Relaxed point defects in InSbZnTe (Pmn21)

Each is one defect in a periodic cell, named by the atoms that it adds and removes. Nearby atoms may have rearranged, and its site needn't be the most stable one. Unless it was free, the lattice is the bulk crystal's, which may come from another functional.

One interstitial H atom (HIn8Sb8Te8Zn8), relaxed in r2SCAN with the lattice free:
33
Lattice="0 9.0657 -6.3441 9.0483 0.0094 6.3575 9.0483 -0.0094 -6.3575" pbc="T T T"
Te 9.017 5.524 -8.003
In 4.349 7.945 -6.445
In 9.155 7.945 -6.445
Zn 9.042 3.419 -6.322
In 13.554 7.963 -6.33
Sb 6.752 8.157 -4.95
Te 6.752 3.47 -4.831
Te 11.282 3.51 -4.816
Sb 2.207 7.781 -4.656
Sb 11.297 7.781 -4.656
Sb 15.8 7.787 -4.661
H 6.752 6.8 -3.819
In 6.752 1.081 -3.159
In 11.279 1.118 -3.192
Zn 2.217 5.612 -3.167
Zn 11.287 5.612 -3.167
Zn 15.8 5.647 -3.149
Zn 6.752 5.248 -2.89
Te 4.452 5.547 -1.599
Te 9.052 5.547 -1.599
Te 13.536 5.534 -1.646
Sb 4.477 1.312 -1.524
Sb 9.027 1.312 -1.524
Sb 13.511 1.292 -1.492
Zn 13.51 3.428 0.036
In 8.999 7.972 0.028
Zn 4.482 3.416 0.051
Zn 9.022 3.416 0.051
Te 11.27 3.519 1.541
Te 6.752 3.553 1.54
In 11.273 1.127 3.165
In 6.752 1.247 3.26
Sb 9.041 1.301 4.865
